Relaxed structures: I4/mcm Ir3Si(001) on R3c BiAlO3(11-20)

3 cells of Ir3Si(001) on 2 of BiAlO3(11-20), with [100] along [1-10-1]; the film is strained by +3.1% and −3.2% in the plane and +0.2% along its normal. The learned potential PET-MAD placed the film on the substrate, for up to three pairs of terminations. DFT then relaxed up to 6 Å on each side of the interface, with the rest of the substrate held and the rest of the film rigid, and the same atoms of each slab alone.

The interface (28 Al, 28 Bi, 54 Ir, 84 O and 18 Si atoms), relaxed in r2SCAN+rVV10:
212
Lattice="5.3878 0 0 0.1457 15.1867 0 0 0 43.2" pbc="T T F"
O 2.088 2.393 6.597
O 2.161 9.986 6.597
O 1.519 5.845 6.778
O 1.592 13.439 6.778
Bi 0.89 3.89 7.387
Bi 0.962 11.484 7.387
O 3.318 0.109 7.452
O 3.391 7.702 7.452
Bi 0.171 0.002 7.836
Bi 0.243 7.596 7.836
Al 3.016 1.836 7.983
Al 2.897 6.042 8.033
Al 3.089 9.429 7.983
Al 2.97 13.635 8.033
O 2.832 4.226 8.299
O 2.904 11.819 8.299
O 4.528 1.928 8.977
O 4.601 9.522 8.977
O 4.516 6.167 9.1
O 4.589 13.76 9.1
O 1.698 6.447 9.306
O 1.771 14.04 9.306
O 1.822 1.906 9.351
O 1.895 9.5 9.351
O 0.555 4.067 10.295
O 0.628 11.661 10.295
Al 0.255 2.152 10.467
Al 0.328 9.745 10.467
Bi 2.764 3.925 10.599
Al 0.34 5.932 10.551
Bi 2.837 11.519 10.599
Al 0.413 13.526 10.551
Bi 2.682 0.223 10.736
Bi 2.755 7.816 10.736
O 0.401 0.295 10.902
O 0.474 7.888 10.902
O 4.4 2.397 11.843
O 1.914 5.855 11.79
O 4.472 9.991 11.843
O 1.987 13.449 11.79
O 1.726 2.326 11.942
O 1.799 9.92 11.942
O 4.619 5.865 12.069
O 4.691 13.458 12.069
O 3.153 0.262 13.044
O 3.225 7.855 13.044
Bi 0.063 0.044 13.258
Al 3.023 2.116 13.258
Bi 0.099 3.841 13.258
Al 3.06 5.913 13.258
Bi 0.136 7.637 13.258
Al 3.096 9.71 13.258
Bi 0.172 11.434 13.258
Al 3.133 13.506 13.258
O 3.189 4.058 13.472
O 3.262 11.652 13.472
O 4.582 2.068 14.446
O 4.655 9.661 14.446
O 1.712 6.168 14.531
O 1.785 13.762 14.531
O 1.888 2.068 14.745
O 4.406 6.168 14.66
O 1.961 9.661 14.745
O 4.479 13.762 14.66
O 0.495 4.058 15.72
O 0.568 11.652 15.72
Bi 2.757 0.044 15.933
Al 0.33 2.116 15.933
Bi 2.793 3.841 15.933
Al 0.366 5.913 15.933
Bi 2.829 7.637 15.933
Al 0.402 9.71 15.933
Bi 2.866 11.434 15.933
Al 0.439 13.506 15.933
O 0.459 0.262 16.147
O 0.532 7.855 16.147
O 1.925 5.865 17.122
O 1.997 13.458 17.122
O 4.37 2.372 17.206
O 4.442 9.965 17.206
O 1.676 2.372 17.336
O 1.748 9.965 17.336
O 4.619 5.865 17.421
O 4.691 13.458 17.421
O 3.153 0.262 18.395
O 3.225 7.855 18.395
Bi 0.063 0.044 18.609
Al 3.023 2.116 18.609
Bi 0.099 3.841 18.609
Al 3.06 5.913 18.609
Bi 0.136 7.637 18.609
Al 3.096 9.71 18.609
Bi 0.172 11.434 18.609
Al 3.133 13.506 18.609
O 3.189 4.058 18.823
O 3.262 11.652 18.823
O 4.544 2.093 19.835
O 4.656 9.623 19.786
O 1.777 13.752 19.867
O 1.794 6.062 19.976
O 4.45 6.15 19.983
O 4.472 13.773 19.996
O 1.87 2.105 20.095
O 1.965 9.647 20.072
O 0.553 11.65 20.983
O 0.471 4.052 21.054
Bi 2.691 0.082 21.185
Bi 2.75 3.975 21.157
Bi 2.793 7.836 21.182
Al 0.293 2.132 21.329
Al 0.32 5.942 21.329
Al 0.343 9.737 21.34
Bi 2.819 11.519 21.267
O 0.449 0.3 21.444
O 0.563 7.827 21.422
Al 0.355 13.526 21.351
O 4.388 9.968 22.543
O 1.891 13.435 22.471
O 1.73 9.95 22.618
O 1.68 2.486 22.744
O 1.729 5.646 22.678
O 4.578 13.335 22.732
O 4.395 2.523 22.757
O 4.463 5.606 22.772
O 3.271 0.251 23.542
O 3.338 7.837 23.502
Al 3.058 9.735 23.777
Al 3.111 13.499 23.754
Al 2.997 2.023 23.862
Bi 0.269 4.051 23.868
Al 3.029 6.022 23.852
O 3.246 11.635 24.243
Bi 0.147 7.808 24.254
Bi 0.181 11.61 24.269
Bi 0.02 0.234 24.35
O 3.193 4.166 24.697
O 2.152 1.636 25.437
O 2.226 6.532 25.38
O 2.604 13.998 25.44
O 2.494 9.28 25.455
Ir 0.361 9.589 26.239
Si 3.624 4.092 26.382
Ir 0.634 13.628 26.366
Ir 4.153 1.672 26.565
Ir 4.359 6.732 26.59
Si 1.145 1.869 26.742
Ir 0.556 4.165 26.705
Si 3.708 14.136 26.702
Si 1.335 6.44 26.772
Si 3.518 9.078 26.76
Si 1.566 11.484 26.942
Ir 4.033 11.706 26.875
Ir 2.872 5.123 28.403
Ir 2.859 0.096 28.585
Ir 0.21 0.689 28.631
Ir 2.163 7.674 28.562
Ir 2.161 2.615 28.687
Ir 2.865 10.177 28.744
Ir 2.227 12.789 28.724
Ir 4.882 8.307 28.817
Ir 0.224 10.811 28.843
Ir 4.922 13.375 28.839
Ir 4.787 3.255 28.888
Ir 0.197 5.777 28.869
Si 1.075 1.689 30.676
Ir 3.837 1.656 30.724
Ir 1.211 4.187 30.73
Si 3.678 4.286 30.706
Ir 3.817 6.693 30.682
Si 1.296 6.773 30.726
Ir 1.249 9.224 30.721
Si 1.293 11.835 30.743
Ir 1.316 14.385 30.681
Si 3.851 14.396 30.723
Si 3.887 9.297 30.754
Ir 3.926 11.803 30.757
Ir 4.831 0.069 32.712
Ir 2.147 0.701 32.706
Ir 0.154 2.595 32.721
Ir 2.855 3.232 32.711
Ir 4.879 5.131 32.712
Ir 2.195 5.763 32.706
Ir 0.202 7.657 32.721
Ir 2.904 8.295 32.711
Ir 4.928 10.194 32.712
Ir 2.244 10.825 32.706
Ir 0.251 12.719 32.721
Ir 2.952 13.357 32.711
Ir 3.836 1.648 34.683
Si 1.173 1.651 34.679
Ir 1.177 4.184 34.679
Si 3.874 4.18 34.661
Si 1.222 6.713 34.679
Ir 3.884 6.711 34.683
Ir 1.225 9.246 34.679
Si 3.923 9.242 34.661
Si 1.271 11.775 34.679
Ir 3.933 11.773 34.683
Ir 1.274 14.308 34.679
Si 3.971 14.305 34.661
Ir 2.85 0.039 36.6
Ir 0.166 0.734 36.605
Ir 2.134 2.575 36.616
Ir 4.837 3.265 36.602
Ir 2.898 5.101 36.6
Ir 0.214 5.797 36.605
Ir 2.183 7.637 36.616
Ir 4.886 8.328 36.602
Ir 2.947 10.164 36.6
Ir 0.263 10.859 36.605
Ir 2.231 12.7 36.616
Ir 4.934 13.39 36.602

The strained slab of I4/mcm Ir3Si(001) alone (54 Ir and 18 Si atoms), relaxed in r2SCAN+rVV10:
72
Lattice="5.3878 0 0 0.1457 15.1867 0 0 0 23.04" pbc="T T F"
Ir 3.909 1.385 6.613
Si 0.892 1.735 6.599
Si 3.601 3.927 6.598
Ir 1.224 4.275 6.609
Ir 3.958 6.447 6.613
Si 0.94 6.797 6.599
Si 3.65 8.989 6.598
Ir 1.272 9.336 6.61
Ir 4.006 11.51 6.613
Si 0.989 11.859 6.599
Si 3.698 14.051 6.598
Ir 1.321 14.399 6.61
Ir 2.183 2.505 8.505
Ir 4.884 3.156 8.513
Ir 2.232 7.567 8.505
Ir 4.932 8.218 8.513
Ir 2.28 12.629 8.505
Ir 4.981 13.281 8.514
Ir 0.162 0.622 8.674
Ir 2.892 5.035 8.672
Ir 0.211 5.684 8.674
Ir 2.941 10.097 8.672
Ir 0.259 10.746 8.674
Ir 2.989 15.159 8.672
Si 1.264 1.605 10.575
Ir 3.851 1.59 10.568
Ir 1.179 4.068 10.575
Si 3.982 4.061 10.583
Si 1.313 6.667 10.575
Ir 3.899 6.653 10.568
Ir 1.228 9.13 10.575
Si 4.031 9.123 10.583
Si 1.362 11.729 10.575
Ir 3.948 11.715 10.568
Ir 1.276 14.192 10.575
Si 4.079 14.185 10.583
Ir 2.16 0.616 12.561
Ir 0.167 2.51 12.575
Ir 2.868 3.148 12.566
Ir 4.892 5.046 12.567
Ir 2.208 5.678 12.561
Ir 0.215 7.572 12.575
Ir 2.917 8.21 12.566
Ir 4.941 10.109 12.567
Ir 2.257 10.741 12.561
Ir 0.264 12.634 12.575
Ir 2.965 13.272 12.566
Ir 4.989 15.171 12.567
Si 1.186 1.566 14.534
Ir 3.849 1.563 14.538
Ir 1.19 4.099 14.534
Si 3.887 4.095 14.516
Si 1.235 6.628 14.534
Ir 3.897 6.626 14.538
Ir 1.238 9.161 14.534
Si 3.936 9.157 14.516
Si 1.283 11.69 14.534
Ir 3.946 11.688 14.538
Ir 1.287 14.223 14.534
Si 3.984 14.22 14.516
Ir 0.179 0.649 16.46
Ir 2.147 2.49 16.471
Ir 4.85 3.18 16.457
Ir 2.911 5.017 16.455
Ir 0.227 5.712 16.46
Ir 2.196 7.552 16.471
Ir 4.898 8.243 16.457
Ir 2.96 10.079 16.455
Ir 0.276 10.774 16.46
Ir 2.244 12.615 16.471
Ir 4.947 13.305 16.457
Ir 3.008 15.141 16.455

The interface (28 Al, 28 Bi, 54 Ir, 84 O and 18 Si atoms), relaxed in r2SCAN+rVV10:
212
Lattice="5.3878 0 0 0.1457 15.1867 0 0 0 43.2" pbc="T T F"
O 4.513 5.861 6.548
O 4.586 13.454 6.548
O 1.227 2.212 6.703
O 1.3 9.806 6.703
Bi 5.332 0.047 7.449
O 3.182 0.384 7.419
Bi 5.405 7.64 7.449
O 3.254 7.977 7.419
Al 2.711 2.104 7.742
Bi 0.197 3.829 7.667
Al 2.784 9.697 7.742
Bi 0.27 11.422 7.667
O 3.005 3.985 7.762
Al 3.206 5.832 7.788
O 3.078 11.578 7.762
Al 3.279 13.426 7.788
O 4.566 2.132 8.782
O 1.723 6.189 8.828
O 4.638 9.725 8.782
O 1.796 13.782 8.828
O 4.385 6.183 9.146
O 4.458 13.777 9.146
O 1.884 2.035 9.329
O 1.957 9.628 9.329
O 0.515 4.073 10.095
O 0.588 11.667 10.095
Bi 2.764 0.033 10.341
Al 0.294 2.102 10.332
Al 0.363 5.932 10.344
Bi 2.837 7.627 10.341
Al 0.367 9.695 10.332
Al 0.436 13.525 10.344
Bi 2.787 3.825 10.412
Bi 2.86 11.419 10.412
O 0.445 0.254 10.591
O 0.518 7.848 10.591
O 1.926 5.852 11.522
O 1.999 13.445 11.522
O 4.35 2.374 11.611
O 4.423 9.967 11.611
O 1.647 2.416 11.809
O 4.619 5.865 11.848
O 1.72 10.009 11.809
O 4.691 13.458 11.848
O 3.153 0.262 12.822
O 3.225 7.855 12.822
Bi 0.063 0.044 13.036
Al 3.023 2.116 13.036
Bi 0.099 3.841 13.036
Al 3.06 5.913 13.036
Bi 0.136 7.637 13.036
Al 3.096 9.71 13.036
Bi 0.172 11.434 13.036
Al 3.133 13.506 13.036
O 3.189 4.058 13.25
O 3.262 11.652 13.25
O 4.582 2.068 14.225
O 4.655 9.661 14.225
O 1.712 6.168 14.309
O 1.785 13.762 14.309
O 4.406 6.168 14.439
O 4.479 13.762 14.439
O 1.888 2.068 14.524
O 1.961 9.661 14.524
O 0.495 4.058 15.498
O 0.568 11.652 15.498
Bi 2.757 0.044 15.712
Al 0.33 2.116 15.712
Bi 2.793 3.841 15.712
Al 0.366 5.913 15.712
Bi 2.829 7.637 15.712
Al 0.402 9.71 15.712
Bi 2.866 11.434 15.712
Al 0.439 13.506 15.712
O 0.459 0.262 15.926
O 0.532 7.855 15.926
O 1.925 5.865 16.901
O 1.997 13.458 16.901
O 4.37 2.372 16.985
O 4.442 9.965 16.985
O 1.676 2.372 17.115
O 1.748 9.965 17.115
O 4.619 5.865 17.199
O 4.691 13.458 17.199
O 3.153 0.262 18.174
O 3.225 7.855 18.174
Bi 0.063 0.044 18.388
Al 3.023 2.116 18.388
Bi 0.099 3.841 18.388
Al 3.06 5.913 18.388
Bi 0.136 7.637 18.388
Al 3.096 9.71 18.388
Bi 0.172 11.434 18.388
Al 3.133 13.506 18.388
O 3.189 4.058 18.602
O 3.262 11.652 18.602
O 4.586 2.044 19.543
O 4.7 9.654 19.506
O 1.791 5.972 19.723
O 1.771 13.83 19.675
O 4.453 6.081 19.753
O 1.875 2.031 19.915
O 1.993 9.687 19.866
O 4.46 13.811 19.858
O 0.526 11.667 20.838
O 0.509 4.018 20.9
Bi 2.745 4.171 20.918
Bi 2.761 0.114 20.971
Al 0.299 2.155 21.038
Al 0.299 5.986 21.132
O 0.564 7.835 21.097
Al 0.346 9.693 21.081
Bi 2.84 11.414 21.108
Al 0.425 13.492 21.14
Bi 2.774 7.82 21.154
O 0.394 0.295 21.369
O 4.293 9.778 22.164
O 4.353 2.36 22.26
O 1.772 5.781 22.308
O 1.963 13.552 22.255
O 1.713 9.875 22.376
O 4.502 5.799 22.536
O 1.525 2.232 22.818
O 4.762 13.454 22.76
O 2.976 7.825 23.471
Al 3.096 9.678 23.518
Bi 0.153 0.338 23.647
O 3.25 0.261 23.611
Al 3.157 2.213 23.591
Al 3.014 5.929 23.581
Al 3.111 13.522 23.604
Bi 0.117 3.99 23.741
O 3.193 11.625 23.696
O 3.217 4.08 23.938
Bi 5.411 11.6 24.122
Bi 0.388 7.965 24.453
O 4.641 2.128 24.741
O 4.144 9.662 25.004
O 2.213 6.143 25.24
O 2.352 13.512 25.268
Si 2.638 7.228 26.47
Si 1.94 12.533 26.571
Ir 1.72 4.53 26.732
Ir 1.478 9.26 26.674
Si 4.45 9.813 26.681
Ir 5.032 12.255 26.718
Ir 4.639 1.786 26.773
Si 5.104 14.637 26.847
Ir 2.102 15.127 26.817
Si 2.232 2.279 26.864
Si 4.801 4.798 26.903
Ir 4.939 7.205 26.907
Ir 2.95 11.218 28.224
Ir 2.979 6.21 28.592
Ir 3.702 3.674 28.674
Ir 3.663 8.762 28.736
Ir 3.768 13.772 28.654
Ir 0.952 3.014 28.82
Ir 0.307 10.608 28.838
Ir 0.262 0.486 28.935
Ir 2.986 1.153 28.899
Ir 1.164 13.141 28.867
Ir 0.315 5.571 28.972
Ir 1.046 8.073 28.975
Si 2.289 12.159 30.717
Ir 4.74 12.262 30.748
Si 1.951 2.111 30.814
Ir 4.671 2.139 30.804
Ir 2.06 4.65 30.751
Si 4.552 4.579 30.797
Si 2.195 7.095 30.791
Ir 4.671 7.201 30.806
Si 4.644 9.669 30.758
Ir 2.077 9.788 30.755
Si 4.638 14.698 30.773
Ir 2.127 14.751 30.814
Ir 3.651 0.558 32.783
Ir 0.965 1.196 32.774
Ir 2.989 3.095 32.775
Ir 0.305 3.727 32.769
Ir 3.7 5.621 32.783
Ir 1.014 6.258 32.774
Ir 3.038 8.157 32.775
Ir 0.354 8.789 32.769
Ir 3.749 10.683 32.783
Ir 1.062 11.32 32.774
Ir 3.086 13.219 32.775
Ir 0.402 13.851 32.769
Si 1.984 2.144 34.724
Ir 4.674 2.147 34.742
Ir 1.994 4.674 34.746
Si 4.72 4.676 34.741
Si 2.033 7.206 34.724
Ir 4.723 7.209 34.742
Ir 2.043 9.736 34.746
Si 4.768 9.739 34.741
Si 2.081 12.268 34.724
Ir 4.772 12.271 34.742
Ir 2.091 14.799 34.746
Si 4.817 14.801 34.741
Ir 0.244 0.539 36.679
Ir 2.947 1.229 36.665
Ir 1.008 3.065 36.663
Ir 3.712 3.76 36.668
Ir 0.293 5.601 36.679
Ir 2.995 6.291 36.665
Ir 1.057 8.127 36.663
Ir 3.761 8.822 36.668
Ir 0.341 10.663 36.679
Ir 3.044 11.353 36.665
Ir 1.105 13.19 36.663
Ir 3.809 13.885 36.668

The interface (28 Al, 28 Bi, 54 Ir, 84 O and 18 Si atoms), relaxed in r2SCAN+rVV10:
212
Lattice="5.3878 0 0 0.1457 15.1867 0 0 0 44.8" pbc="T T F"
O 2.088 2.393 7.272
O 2.161 9.986 7.272
O 1.519 5.845 7.453
O 1.592 13.439 7.453
O 3.318 0.109 8.127
Bi 0.89 3.89 8.061
O 3.391 7.702 8.127
Bi 0.962 11.484 8.061
Bi 0.171 0.002 8.51
Bi 0.243 7.596 8.51
Al 3.016 1.836 8.657
Al 2.897 6.042 8.707
Al 3.089 9.429 8.657
Al 2.97 13.635 8.707
O 2.832 4.226 8.973
O 2.904 11.819 8.973
O 4.528 1.928 9.651
O 4.601 9.522 9.651
O 4.516 6.167 9.775
O 4.589 13.76 9.775
O 1.822 1.906 10.025
O 1.698 6.447 9.981
O 1.895 9.5 10.025
O 1.771 14.04 9.981
O 0.555 4.067 10.969
O 0.628 11.661 10.969
Al 0.255 2.152 11.142
Al 0.328 9.745 11.142
Al 0.34 5.932 11.226
Al 0.413 13.526 11.226
Bi 2.764 3.925 11.274
Bi 2.837 11.519 11.274
Bi 2.682 0.223 11.41
Bi 2.755 7.816 11.41
O 0.401 0.295 11.576
O 0.474 7.888 11.576
O 4.4 2.397 12.517
O 1.914 5.855 12.465
O 4.472 9.991 12.517
O 1.987 13.449 12.465
O 1.726 2.326 12.617
O 1.799 9.92 12.617
O 4.619 5.865 12.744
O 4.691 13.458 12.744
O 3.153 0.262 13.718
O 3.225 7.855 13.718
Bi 0.063 0.044 13.932
Al 3.023 2.116 13.932
Bi 0.099 3.841 13.932
Al 3.06 5.913 13.932
Bi 0.136 7.637 13.932
Al 3.096 9.71 13.932
Bi 0.172 11.434 13.932
Al 3.133 13.506 13.932
O 3.189 4.058 14.146
O 3.262 11.652 14.146
O 4.582 2.068 15.121
O 4.655 9.661 15.121
O 1.712 6.168 15.205
O 1.785 13.762 15.205
O 4.406 6.168 15.335
O 4.479 13.762 15.335
O 1.888 2.068 15.419
O 1.961 9.661 15.419
O 0.495 4.058 16.394
O 0.568 11.652 16.394
Bi 2.757 0.044 16.608
Al 0.33 2.116 16.608
Bi 2.793 3.841 16.608
Al 0.366 5.913 16.608
Bi 2.829 7.637 16.608
Al 0.402 9.71 16.608
Bi 2.866 11.434 16.608
Al 0.439 13.506 16.608
O 0.459 0.262 16.822
O 0.532 7.855 16.822
O 1.925 5.865 17.797
O 1.997 13.458 17.797
O 4.37 2.372 17.881
O 4.442 9.965 17.881
O 1.676 2.372 18.011
O 1.748 9.965 18.011
O 4.619 5.865 18.095
O 4.691 13.458 18.095
O 3.153 0.262 19.07
O 3.225 7.855 19.07
Bi 0.063 0.044 19.284
Al 3.023 2.116 19.284
Bi 0.099 3.841 19.284
Al 3.06 5.913 19.284
Bi 0.136 7.637 19.284
Al 3.096 9.71 19.284
Bi 0.172 11.434 19.284
Al 3.133 13.506 19.284
O 3.189 4.058 19.497
O 3.262 11.652 19.497
O 1.725 6.142 20.541
O 4.617 9.663 20.521
O 1.735 13.804 20.471
O 4.513 2.107 20.558
O 1.814 2.088 20.698
O 4.414 6.148 20.694
O 1.92 9.64 20.695
O 4.441 13.759 20.733
O 0.574 11.663 21.719
Bi 2.671 0.091 21.816
Bi 2.77 3.904 21.828
O 0.506 4.074 21.774
Bi 2.77 7.758 21.9
Bi 2.833 11.432 21.904
Al 0.367 5.966 21.992
Al 0.359 9.689 22.038
Al 0.402 13.541 22.035
Al 0.285 2.12 22.054
O 0.58 7.829 22.109
O 0.447 0.272 22.15
O 2.074 13.421 22.944
O 2.05 5.766 23.082
O 1.83 9.893 23.201
O 1.745 2.387 23.278
O 4.54 9.881 23.413
O 4.441 2.455 23.527
O 4.742 5.841 23.568
O 4.801 13.415 23.655
O 3.146 0.134 24.403
Al 2.982 1.879 24.403
Al 3.069 13.458 24.428
Al 3.112 6.058 24.521
O 3.232 7.878 24.52
Al 3.039 9.738 24.49
Bi 0.341 4.13 24.676
O 3.303 11.638 24.751
Bi 0.171 11.582 24.863
Bi 0.033 0.039 25.221
Bi 0.213 7.789 25.232
O 3.792 4.577 25.48
O 1.625 13.508 25.542
O 1.651 5.966 25.61
O 1.864 9.851 25.931
O 2.366 2.245 26.018
Ir 1.445 3.49 27.497
Ir 4.122 4.22 27.496
Ir 4.381 14.288 27.544
Ir 2.181 0.974 27.65
Ir 2.152 6.053 27.621
Ir 1.649 8.616 27.602
Ir 2.374 11.095 27.579
Ir 5.024 11.782 27.637
Ir 1.661 13.633 27.566
Ir 4.875 1.679 27.68
Ir 4.87 6.736 27.661
Ir 4.332 9.276 27.68
Si 3.233 0.015 29.532
Si 0.64 2.578 29.537
Ir 3.231 2.647 29.545
Ir 0.493 5.038 29.501
Si 3.255 5.105 29.537
Si 0.597 7.628 29.543
Ir 3.253 12.707 29.528
Ir 0.667 15.185 29.541
Ir 3.157 7.606 29.576
Ir 0.621 10.172 29.572
Si 3.23 10.169 29.576
Si 0.675 12.692 29.556
Ir 4.184 0.964 31.508
Ir 1.503 1.629 31.527
Ir 4.913 3.484 31.525
Ir 2.213 4.168 31.533
Ir 4.223 6.017 31.538
Ir 1.516 6.677 31.536
Ir 4.949 8.551 31.508
Ir 4.28 11.087 31.518
Ir 5.013 13.608 31.524
Ir 2.333 14.292 31.536
Ir 2.273 9.215 31.558
Ir 1.61 11.755 31.557
Ir 0.493 0.031 33.52
Si 3.178 0.032 33.513
Si 0.516 2.562 33.523
Ir 3.205 2.56 33.525
Ir 0.541 5.093 33.52
Si 3.227 5.094 33.513
Si 0.565 7.624 33.523
Ir 3.253 7.622 33.525
Ir 0.59 10.156 33.52
Si 3.275 10.156 33.513
Si 0.613 12.686 33.523
Ir 3.302 12.684 33.525
Ir 2.185 0.981 35.5
Ir 4.889 1.609 35.498
Ir 1.528 3.516 35.5
Ir 4.229 4.142 35.492
Ir 2.233 6.043 35.5
Ir 4.938 6.672 35.498
Ir 1.576 8.579 35.5
Ir 4.278 9.205 35.492
Ir 2.282 11.105 35.5
Ir 4.986 11.734 35.498
Ir 1.625 13.641 35.5
Ir 4.327 14.267 35.492
Ir 0.484 0.03 37.481
Si 3.179 0.027 37.519
Si 0.519 2.56 37.513
Ir 3.213 2.563 37.476
Ir 0.532 5.093 37.481
Si 3.227 5.089 37.519
Si 0.567 7.622 37.513
Ir 3.262 7.625 37.476
Ir 0.581 10.155 37.481
Si 3.276 10.151 37.519
Si 0.616 12.684 37.513
Ir 3.31 12.687 37.476

The strained slab of I4/mcm Ir3Si(001) alone (54 Ir and 18 Si atoms), relaxed in r2SCAN+rVV10:
72
Lattice="5.3878 0 0 0.1457 15.1867 0 0 0 23.04" pbc="T T F"
Ir 4.921 1.579 6.547
Ir 4.97 6.642 6.549
Ir 5.017 11.703 6.548
Ir 2.213 0.851 6.608
Ir 1.496 3.383 6.605
Ir 4.2 4.114 6.562
Ir 2.262 5.913 6.607
Ir 1.542 8.446 6.601
Ir 4.245 9.174 6.556
Ir 2.309 10.974 6.612
Ir 1.592 13.507 6.604
Ir 4.296 14.238 6.561
Ir 0.473 0.002 8.511
Si 0.434 2.518 8.509
Ir 3.235 2.533 8.506
Ir 0.521 5.064 8.512
Si 3.301 5.056 8.521
Si 0.487 7.581 8.509
Ir 3.281 7.595 8.504
Ir 0.567 10.126 8.511
Si 3.363 10.116 8.521
Si 0.532 12.643 8.509
Ir 3.33 12.657 8.506
Si 3.402 15.18 8.522
Ir 4.195 0.948 10.504
Ir 1.508 1.621 10.465
Ir 4.912 3.477 10.505
Ir 2.231 4.148 10.468
Ir 4.243 6.01 10.503
Ir 1.556 6.683 10.466
Ir 4.96 8.539 10.504
Ir 2.28 9.211 10.466
Ir 4.292 11.073 10.506
Ir 1.604 11.745 10.465
Ir 5.01 13.602 10.504
Ir 2.329 14.273 10.468
Ir 0.497 0.013 12.476
Si 3.182 0.014 12.47
Si 0.52 2.544 12.479
Ir 3.208 2.542 12.482
Ir 0.545 5.075 12.476
Si 3.23 5.076 12.47
Si 0.568 7.606 12.479
Ir 3.257 7.604 12.482
Ir 0.594 10.138 12.476
Si 3.279 10.139 12.47
Si 0.617 12.668 12.479
Ir 3.305 12.666 12.482
Ir 4.233 4.125 14.448
Ir 4.281 9.187 14.448
Ir 4.33 14.249 14.448
Ir 2.188 0.963 14.456
Ir 4.893 1.591 14.454
Ir 1.532 3.498 14.457
Ir 2.237 6.025 14.456
Ir 4.941 6.654 14.454
Ir 1.58 8.561 14.457
Ir 2.285 11.087 14.456
Ir 4.99 11.716 14.454
Ir 1.629 13.623 14.457
Ir 0.487 0.013 16.437
Ir 3.217 2.545 16.432
Ir 0.536 5.075 16.437
Ir 3.265 7.607 16.432
Ir 0.584 10.137 16.437
Ir 3.314 12.669 16.432
Si 3.182 0.009 16.475
Si 0.522 2.542 16.47
Si 3.231 5.071 16.475
Si 0.571 7.604 16.47
Si 3.279 10.133 16.475
Si 0.619 12.666 16.47
